Relaxed structures from a DFT study of the aqueous oxidation of the Si-Si bond of Si(SiH3)F2-SiH3 (a cluster model of silicon) by HOCl; 3 further explicit waters, multistep oxidation

They can include metastable forms and fragments. Learned potentials proposed many of the starting structures.

The reactants' complex (1 Cl, 2 F, 13 H, 4 O and 3 Si atoms, singlet), relaxed in B3LYP-D4 in a continuum of water:
23
pbc="F F F"
F 0.055 -3.27 -0.432
Si -0.679 -1.806 -0.476
F -2.187 -2.255 -0.947
Si 0.262 -0.62 -2.276
Si -0.859 -1.052 1.743
O 1.932 -1.048 0.234
Cl 2.958 -1.955 1.245
O 2.277 1.432 0.827
O -2.035 0.901 -0.561
O 0.021 2.694 0.01
H 0.903 0.638 -1.833
H -0.806 -0.294 -3.259
H 1.274 -1.477 -2.946
H -0.302 0.308 1.91
H -2.294 -1.033 2.138
H -0.138 -1.991 2.641
H 2.091 -0.07 0.497
H 2.348 1.565 1.785
H 1.44 1.899 0.559
H -2.445 1.065 -1.425
H -2.771 0.979 0.067
H -0.726 2.077 -0.173
H -0.321 3.314 0.672

The products' complex (1 Cl, 2 F, 13 H, 4 O and 3 Si atoms, singlet), relaxed in B3LYP-D4 in a continuum of water:
23
pbc="F F F"
F 1.551 -2.644 -1.381
Si 0.583 -1.392 -1.013
F 1.4 -0.713 0.202
Si 0.423 -0.032 -2.905
Si -2.387 -2.099 -0.144
O -0.758 -2.068 -0.437
Cl -1.347 1.27 -0.322
O 1.584 1.612 2.56
O 1.374 2.61 0.268
O -0.647 0.465 2.579
H -0.983 0.052 -3.356
H 1.228 -0.677 -3.979
H 0.991 1.308 -2.635
H -2.679 -1.452 1.152
H -2.77 -3.529 -0.077
H -3.122 -1.442 -1.245
H 2.316 0.971 2.606
H 1.582 2.036 1.594
H 2.028 2.275 -0.367
H 0.506 2.223 -0.021
H 0.677 1.076 2.628
H -0.589 -0.503 2.638
H -0.96 0.654 1.655

An intermediate (1 Cl, 2 F, 13 H, 4 O and 3 Si atoms, singlet), relaxed in B3LYP-D4 in a continuum of water:
23
pbc="F F F"
F -1.071 2.116 -1.797
Si 0.174 1.222 -0.996
F -0.206 2.003 0.434
Si 1.867 2.264 -2.261
Si -0.957 -0.766 -1.619
O 1.317 0.09 -0.051
Cl 2.69 0.797 0.745
O -1.303 0.674 2.629
O -0.952 -3.381 1.401
O 0.289 -1.206 1.972
H 1.352 2.549 -3.629
H 3.097 1.442 -2.407
H 2.258 3.572 -1.662
H -0.307 -2.051 -1.254
H -1.112 -0.744 -3.1
H -2.323 -0.759 -1.024
H 0.693 -0.796 1.137
H -1.105 1.092 3.482
H -1.02 1.318 1.949
H -0.876 -3.575 0.451
H -1.907 -3.298 1.56
H -0.219 -2.061 1.722
H -0.38 -0.501 2.317
